Relaxed structures: R-3m BaSiF6(11-20) on P63/mmc MoSe2(0001)

3 cells of BaSiF6(11-20) on 9 of MoSe2(0001), with [2-201] along [5-4-10]; the film is strained by +3.0% and −3.3% in the plane and +0.0% along its normal. The learned potential PET-MAD placed the film on the substrate, for up to three pairs of terminations. DFT then relaxed up to 6 Å on each side of the interface, with the rest of the substrate held and the rest of the film rigid, and the same atoms of each slab alone.

The strained slab of R-3m BaSiF6(11-20) alone (18 Ba, 108 F and 18 Si atoms), relaxed in r2SCAN+rVV10:
144
Lattice="-1.655 8.5995 0 -9.9299 0 0 0 0 33.6" pbc="T T F"
F -2.863 0.357 6.688
F -5.285 0.595 6.691
F -6.725 3.225 6.688
F -9.146 3.458 6.691
F -10.587 6.093 6.688
F -3.075 6.324 6.692
Si -4.073 0.474 7.826
F -8.184 1.646 7.846
Si -7.935 3.341 7.827
F -2.116 4.511 7.842
Si -1.865 6.207 7.829
F -5.976 7.377 7.843
F -3.827 2.17 7.852
F -7.687 5.038 7.851
F -1.621 7.904 7.85
Ba -1.04 1.907 7.956
Ba -4.901 4.774 7.956
Ba -8.762 7.641 7.956
F -2.897 0.304 9.063
F -5.248 0.641 9.064
F -6.756 3.167 9.06
F -9.111 3.505 9.065
F -10.616 6.034 9.062
F -3.044 6.376 9.062
F -7.851 0.275 10.269
F -0.298 0.679 10.273
F -1.784 3.144 10.267
F -4.158 3.54 10.269
F -5.646 6.012 10.266
F -8.021 6.41 10.272
Ba -6.003 1.907 11.427
Ba -9.864 4.773 11.427
Ba -3.796 7.64 11.427
Si -9.038 0.474 11.464
F -3.267 1.68 11.454
F -8.742 2.135 11.457
Si -2.97 3.341 11.464
F -7.128 4.547 11.456
F -2.672 5.002 11.463
Si -6.831 6.208 11.464
F -10.989 7.413 11.45
F -6.535 7.869 11.458
F -7.842 0.286 12.643
F -0.301 0.657 12.646
F -1.774 3.153 12.643
F -4.163 3.524 12.646
F -5.636 6.019 12.643
F -8.024 6.39 12.646
F -2.879 0.29 13.823
F -5.27 0.66 13.826
F -6.741 3.156 13.823
F -9.132 3.527 13.826
F -10.603 6.023 13.823
F -3.064 6.394 13.826
Si -4.074 0.474 15.017
F -8.211 1.671 15.015
Ba -1.041 1.908 15.015
F -3.798 2.142 15.018
Si -7.935 3.34 15.017
F -2.143 4.538 15.015
Ba -4.903 4.774 15.015
F -7.659 5.009 15.018
Si -1.867 6.207 15.017
F -6.005 7.405 15.015
Ba -8.764 7.641 15.015
F -1.591 7.875 15.018
F -2.877 0.286 16.208
F -5.266 0.657 16.212
F -6.739 3.153 16.208
F -9.128 3.524 16.212
F -10.601 6.019 16.208
F -3.06 6.39 16.212
F -7.844 0.29 17.388
F -0.305 0.66 17.391
F -1.776 3.156 17.388
F -4.167 3.527 17.391
F -5.638 6.023 17.388
F -8.028 6.394 17.391
Si -9.039 0.474 18.582
F -3.246 1.671 18.58
Ba -6.006 1.908 18.581
F -8.763 2.142 18.584
Si -2.97 3.34 18.582
F -7.108 4.538 18.58
Ba -9.868 4.774 18.581
F -2.694 5.009 18.584
Si -6.832 6.207 18.582
F -10.97 7.405 18.58
Ba -3.8 7.641 18.581
F -6.556 7.875 18.584
F -7.842 0.286 19.773
F -0.301 0.657 19.777
F -1.774 3.153 19.773
F -4.163 3.524 19.777
F -5.636 6.019 19.773
F -8.024 6.39 19.777
F -2.879 0.29 20.954
F -5.27 0.66 20.956
F -6.741 3.156 20.954
F -9.132 3.527 20.956
F -10.603 6.023 20.954
F -3.064 6.394 20.956
Si -4.074 0.472 22.138
F -8.23 1.676 22.146
Si -7.935 3.338 22.138
F -2.162 4.543 22.146
Si -1.867 6.205 22.138
F -6.024 7.409 22.146
Ba -1.042 1.907 22.185
F -3.778 2.133 22.154
Ba -4.903 4.773 22.185
F -7.639 5 22.154
Ba -8.765 7.64 22.185
F -1.571 7.866 22.154
F -2.885 0.269 23.335
F -5.26 0.67 23.339
F -6.747 3.136 23.335
F -9.121 3.536 23.339
F -10.608 6.002 23.335
F -3.053 6.403 23.339
F -7.861 0.308 24.581
F -0.286 0.649 24.584
F -1.793 3.174 24.581
F -4.148 3.515 24.584
F -5.654 6.041 24.581
F -8.009 6.382 24.584
Ba -6.004 1.908 25.676
Ba -9.866 4.774 25.676
Ba -3.798 7.641 25.676
Si -9.038 0.474 25.821
F -3.212 1.644 25.791
F -8.793 2.17 25.801
Si -2.97 3.341 25.821
F -7.073 4.511 25.791
F -2.725 5.036 25.801
Si -6.831 6.207 25.821
F -10.935 7.377 25.791
F -6.586 7.903 25.801
F -7.822 0.356 26.956
F -0.32 0.585 26.961
F -1.754 3.222 26.956
F -4.181 3.452 26.961
F -5.616 6.089 26.956
F -8.043 6.318 26.961
